Relaxed structures: Pcca BiGaO3(001) on Fm-3m CaO(100)

2 cells of BiGaO3(001) on 5 of CaO(100), with [110] along [01-3]; the film is strained by +4.2% and −1.0% in the plane and −2.3% along its normal. The learned potential PET-MAD placed the film on the substrate, for up to three pairs of terminations. DFT then relaxed up to 6 Å on each side of the interface, with the rest of the substrate held and the rest of the film rigid, and the same atoms of each slab alone.

The interface (16 Bi, 40 Ca, 16 Ga and 88 O atoms), relaxed in r2SCAN+rVV10:
160
Lattice="3.3892 6.7783 0 -6.7783 3.3892 0 0 0 51.2" pbc="T T F"
Ca -1.694 1.692 6.588
O -3.39 3.386 6.619
O -0.001 3.386 6.619
Ca -5.083 5.081 6.588
Ca -1.694 5.081 6.588
Ca 1.696 5.081 6.588
O -3.39 6.775 6.619
O -0.001 6.775 6.619
O 3.389 6.775 6.619
Ca -1.694 8.47 6.588
O -1.695 1.694 8.964
Ca -6.778 3.388 8.954
Ca -3.389 3.388 8.954
Ca 0.001 3.388 8.954
O -5.085 5.084 8.964
O -1.695 5.084 8.964
O 1.694 5.084 8.964
Ca -3.389 6.777 8.954
Ca 0.001 6.777 8.954
O -1.695 8.473 8.964
O 0 0 11.346
Ca -1.695 1.695 11.346
O -3.389 3.389 11.346
O 0 3.389 11.346
Ca -5.084 5.084 11.346
Ca -1.695 5.084 11.346
Ca 1.695 5.084 11.346
O -3.389 6.778 11.346
O 0 6.778 11.346
Ca -1.695 8.473 11.346
Ca 0 0 13.743
O -1.695 1.695 13.743
Ca -3.389 3.389 13.743
Ca 0 3.389 13.743
O -5.084 5.084 13.743
O -1.695 5.084 13.743
O 1.695 5.084 13.743
Ca -3.389 6.778 13.743
Ca 0 6.778 13.743
O -1.695 8.473 13.743
O 0 0 16.139
Ca -1.695 1.695 16.139
O -3.389 3.389 16.139
O 0 3.389 16.139
Ca -5.084 5.084 16.139
Ca -1.695 5.084 16.139
Ca 1.695 5.084 16.139
O -3.389 6.778 16.139
O 0 6.778 16.139
Ca -1.695 8.473 16.139
Ca 0 0 18.535
O -1.695 1.695 18.535
Ca -3.389 3.389 18.535
Ca 0 3.389 18.535
O -5.084 5.084 18.535
O -1.695 5.084 18.535
O 1.695 5.084 18.535
Ca -3.389 6.778 18.535
Ca 0 6.778 18.535
O -1.695 8.473 18.535
Ca -1.708 1.689 20.92
O -3.426 3.368 20.945
O 0.013 3.388 20.894
Ca -5.083 5.075 20.925
Ca -1.701 5.093 20.901
Ca 1.715 5.096 20.943
O -3.364 6.812 20.941
Ca -1.706 8.484 20.897
O -3.37 10.151 20.944
O -0.028 6.804 20.958
O -1.643 5.032 23.141
O -1.761 1.731 23.188
Ca -0.011 3.396 23.193
O -5.078 5.104 23.228
Ca -3.322 3.439 23.346
O 1.68 5.092 23.277
Ca 0.018 6.715 23.34
Ca -0.055 0.115 23.436
Ca -3.438 6.718 23.374
O -1.686 8.508 23.832
O -2.621 6.364 25.503
O -0.157 0.727 25.652
Bi -1.91 8.252 26.098
Bi 0.113 2.729 26.599
Ga -2.987 5.27 26.911
Ga 2.039 6.826 26.859
O -2.415 3.538 26.981
O 0.332 7.474 27.03
O -4.142 8.504 27.091
O -4.753 5.646 27.452
O -0.555 1.351 28.148
O -2.211 6.378 28.203
O -4.978 2.628 28.474
O 0.222 4.212 28.501
Bi -2.912 2.232 28.67
Bi -4.387 7.349 28.904
Ga -6.048 3.885 29.235
Ga -0.974 5.458 29.22
O -2.14 4.371 30.212
O 2.943 6.171 30.187
O -0.039 6.707 30.204
O -5.142 5.098 30.267
Ga -3.619 4.743 31.281
Ga 1.464 6.437 31.281
Bi -0.231 3.049 31.519
Bi -1.926 8.133 31.519
O -1.613 1.299 32.11
O -3.936 3.106 32.114
O 1.148 4.8 32.114
O -3.308 6.383 32.11
O 0.931 2.145 33.147
O -1.394 3.954 33.143
O -0.764 7.228 33.147
O -3.089 9.037 33.143
Bi -2.774 2.201 33.739
Bi -4.468 7.285 33.739
Ga -6.162 3.895 33.977
Ga -1.078 5.59 33.977
O -0.899 0.793 35.038
O -4.652 3.603 35.039
O 0.432 5.298 35.039
O -2.594 5.877 35.038
Ga -3.624 4.742 36.107
Ga 1.46 6.437 36.107
Bi -0.236 3.042 36.349
Bi -1.93 8.126 36.349
O -2.388 3.631 36.947
O -4.859 5.853 36.947
O 0.225 7.547 36.947
O -4.083 8.715 36.947
O -0.624 1.611 37.964
O -4.93 2.781 37.965
O 0.154 4.475 37.965
O -2.318 6.695 37.964
Bi -2.78 2.203 38.565
Bi -4.474 7.286 38.565
Ga -6.164 3.893 38.805
Ga -1.08 5.588 38.805
O -2.125 4.42 39.829
O 2.959 6.114 39.829
O -5.166 5.008 39.913
O -0.083 6.702 39.913
Ga -3.559 4.889 40.889
Ga 1.525 6.584 40.889
Bi -0.244 3.06 41.236
Bi -1.939 8.144 41.236
O -1.725 1.531 41.529
O -3.42 6.615 41.529
O -4.025 3.442 41.995
O 1.059 5.137 41.995
O -1.461 4.227 42.728
O -3.156 9.311 42.728
O 0.847 2.325 42.973
O -0.848 7.409 42.973
Ga -5.472 3.961 43.256
Ga -0.388 5.655 43.256
Bi -2.801 2.551 43.632
Bi -4.496 7.635 43.632
O -4.332 3.593 44.614
O 0.752 5.287 44.614

The strained slab of Pcca BiGaO3(001) alone (16 Bi, 16 Ga and 48 O atoms), relaxed in r2SCAN+rVV10:
80
Lattice="3.3892 6.7783 0 -6.7783 3.3892 0 0 0 33.6" pbc="T T F"
O -0.631 1.011 7.247
O -2.326 6.095 7.246
Bi -0.055 2.772 8.222
Bi -1.75 7.856 8.222
Ga -3.032 5.125 8.599
Ga 2.051 6.82 8.6
O -2.34 3.446 8.882
O -4.034 8.53 8.882
O -4.754 5.623 9.111
O 0.33 7.319 9.111
O -0.498 1.324 9.863
O -2.193 6.407 9.863
O -4.883 2.544 10.305
O 0.201 4.239 10.306
Bi -2.786 2.2 10.613
Bi -4.48 7.284 10.613
Ga -6.034 3.829 10.96
Ga -0.95 5.524 10.96
O -2.165 4.463 11.925
O 2.919 6.157 11.925
O -5.161 5.059 12.016
O -0.077 6.753 12.016
Ga -3.625 4.753 13.04
Ga 1.459 6.447 13.04
Bi -0.237 3.059 13.277
Bi -1.932 8.143 13.277
O -1.619 1.309 13.869
O -3.941 3.116 13.873
O 1.142 4.81 13.873
O -3.313 6.393 13.869
O 0.925 2.155 14.905
O -1.4 3.963 14.901
O -0.77 7.238 14.905
O -3.095 9.047 14.901
Bi -2.779 2.211 15.497
Bi -4.474 7.295 15.497
Ga -6.168 3.905 15.736
Ga -1.084 5.6 15.736
O -0.904 0.803 16.796
O -4.657 3.613 16.798
O 0.427 5.308 16.798
O -2.599 5.887 16.796
Ga -3.63 4.752 17.865
Ga 1.454 6.447 17.865
Bi -0.241 3.052 18.108
Bi -1.936 8.136 18.108
O -2.394 3.641 18.706
O -4.865 5.862 18.706
O 0.219 7.557 18.706
O -4.089 8.725 18.706
O -0.629 1.621 19.722
O -4.936 2.791 19.724
O 0.148 4.485 19.724
O -2.324 6.705 19.722
Bi -2.785 2.212 20.323
Bi -4.48 7.296 20.323
Ga -6.17 3.903 20.563
Ga -1.086 5.598 20.563
O -2.13 4.43 21.588
O 2.953 6.124 21.588
O -5.172 5.018 21.672
O -0.088 6.712 21.672
Ga -3.565 4.899 22.647
Ga 1.519 6.594 22.647
Bi -0.25 3.07 22.994
Bi -1.944 8.154 22.994
O -1.731 1.541 23.287
O -3.425 6.625 23.287
O -4.03 3.452 23.753
O 1.054 5.147 23.753
O -1.467 4.237 24.487
O -3.162 9.321 24.487
O 0.841 2.335 24.731
O -0.854 7.419 24.731
Ga -5.477 3.971 25.015
Ga -0.393 5.665 25.015
Bi -2.807 2.561 25.39
Bi -4.502 7.645 25.39
O -4.337 3.603 26.372
O 0.747 5.297 26.372
